Relaxed structures: I-42d CdGeAs2(110) on P21/c LaVO4(010)

1 cell of CdGeAs2(110) on 1 of LaVO4(010), with [1-1-1] along [100]; the film is strained by +0.5% and −4.7% in the plane and +2.1% along its normal. The learned potential PET-MAD placed the film on the substrate, for up to three pairs of terminations. DFT then relaxed up to 6 Å on each side of the interface, with the rest of the substrate held and the rest of the film rigid, and the same atoms of each slab alone.

The interface (22 As, 11 Cd, 11 Ge, 10 La, 40 O and 10 V atoms), relaxed in r2SCAN+rVV10:
104
Lattice="6.707 0 0 -1.8126 6.7786 0 0 0 56" pbc="T T F"
O 4.454 5.15 7.292
O 0.222 6.565 7.855
V -0.911 5.399 8.314
La 2.387 5.332 8.428
O 2.453 2.802 8.52
O 0.143 4.057 8.583
O 4.662 0.905 8.925
V 3.544 2.06 9.578
La 0.216 1.865 9.678
O 5.062 6.028 9.752
O 4.634 3.218 10.148
O 2.47 1.496 10.807
O 2.429 5.22 10.819
O 0.286 3.504 11.54
O -0.173 0.804 11.945
La 4.691 4.907 11.927
V 1.301 4.756 12.035
O 0.189 5.952 12.476
O 4.477 2.595 12.838
V 5.573 1.352 13.245
La 2.255 1.513 13.307
O 2.265 4.159 13.315
O 4.495 0.11 13.672
O 4.868 5.045 14.425
O 0.026 1.734 14.462
O 0.4 6.669 15.215
O 2.63 2.619 15.572
La 2.639 5.266 15.58
V -0.678 5.427 15.642
O 0.417 4.183 16.049
O 4.677 0.794 16.467
La 0.192 1.877 16.936
V 3.582 2.037 16.874
O 5.077 6.009 16.944
O 4.659 3.279 17.301
O 2.421 1.656 18.091
O 2.474 5.123 18.054
O 0.235 3.499 18.844
O -0.183 0.77 19.201
La 4.703 4.902 19.209
V 1.313 4.741 19.271
O 0.235 5.991 19.677
O 4.49 2.592 20.086
V 5.593 1.363 20.498
La 2.295 1.526 20.583
O 2.245 4.169 20.593
O 4.498 0.134 20.937
O 4.796 5.055 21.621
O 0.079 1.785 21.662
O 0.306 6.744 22.502
La 2.596 5.351 22.843
V -0.768 5.442 22.857
O 2.723 2.819 23.078
O 0.309 4.181 23.25
O 4.757 0.976 23.588
La 0.388 1.809 24.099
O 4.886 5.958 24.062
V 3.655 2.048 24.315
O 2.493 1.176 25.184
O 4.645 3.178 25.196
As 1.089 4.033 26.311
As 5.663 0.834 26.84
Ge 5.607 3.284 26.91
Cd 1.393 6.54 26.959
Cd 1.93 3.388 28.717
As 4.41 4.293 28.747
Ge 4.657 6.708 28.905
As 2.009 0.751 29.049
As 5.363 0.724 30.909
Cd 5.476 3.346 30.987
As 1.2 4.319 31.12
Ge 1.282 6.749 31.053
As 2.105 0.923 33.039
Ge 2.154 3.353 33.157
Cd 4.59 6.72 33.178
As 4.423 4.101 33.291
As 1.068 4.1 35.192
Ge 5.507 3.351 35.325
Cd 1.237 6.718 35.307
As 5.458 0.921 35.444
As 4.552 4.312 37.342
Cd 2.143 3.33 37.48
Ge 4.601 6.742 37.459
As 1.975 0.712 37.594
As 5.328 0.711 39.495
Cd 5.497 3.329 39.61
Ge 1.247 6.74 39.628
As 1.198 4.311 39.747
As 2.105 0.923 41.645
Ge 2.154 3.353 41.762
Cd 4.59 6.72 41.783
As 4.423 4.101 41.896
As 1.075 4.086 43.83
Ge 5.502 3.324 43.913
Cd 1.25 6.707 43.875
As 5.48 0.893 44.05
As 4.519 4.295 45.893
Ge 4.658 6.729 46.089
As 2.04 0.743 46.179
Cd 2.082 3.402 46.225
Cd 5.848 3.093 47.792
Ge 1.529 6.305 47.779
As 5.505 0.475 48.257
As 1.336 4.192 48.7

The strained slab of I-42d CdGeAs2(110) alone (22 As, 11 Cd and 11 Ge atoms), relaxed in r2SCAN+rVV10:
44
Lattice="6.707 0 0 -1.8126 6.7786 0 0 0 35.84" pbc="T T F"
As 1.209 3.992 6.655
As 5.736 0.828 7.152
Cd 1.56 6.417 7.565
Ge -0.726 3.204 7.651
Cd 2.015 3.359 9.163
As 4.501 4.256 9.218
Ge 4.635 6.705 9.294
As 2 0.733 9.496
As 5.367 0.692 11.341
Cd 5.497 3.306 11.492
Ge 1.274 6.748 11.509
As 1.213 4.311 11.562
As 2.106 0.93 13.497
Ge 2.155 3.361 13.615
Cd 4.591 6.727 13.636
As 4.424 4.109 13.749
As 1.069 4.107 15.65
Ge 5.508 3.358 15.783
Cd 1.238 6.725 15.765
As 5.459 0.929 15.902
As 4.553 4.319 17.8
Cd 2.144 3.338 17.938
Ge 4.602 6.75 17.917
As 1.977 0.719 18.051
As 5.329 0.718 19.953
Cd 5.498 3.336 20.068
Ge 1.248 6.748 20.086
As 1.199 4.318 20.205
As 2.106 0.93 22.102
Ge 2.155 3.361 22.22
Cd 4.591 6.727 22.241
As 4.424 4.109 22.354
As 1.077 4.093 24.287
Cd 1.251 6.714 24.333
Ge 5.503 3.331 24.37
As 5.481 0.9 24.508
As 4.52 4.302 26.351
Ge 4.659 6.737 26.546
As 2.041 0.751 26.637
Cd 2.083 3.409 26.683
Cd 5.849 3.1 28.25
Ge 1.53 6.313 28.237
As 5.506 0.483 28.715
As 1.337 4.199 29.158
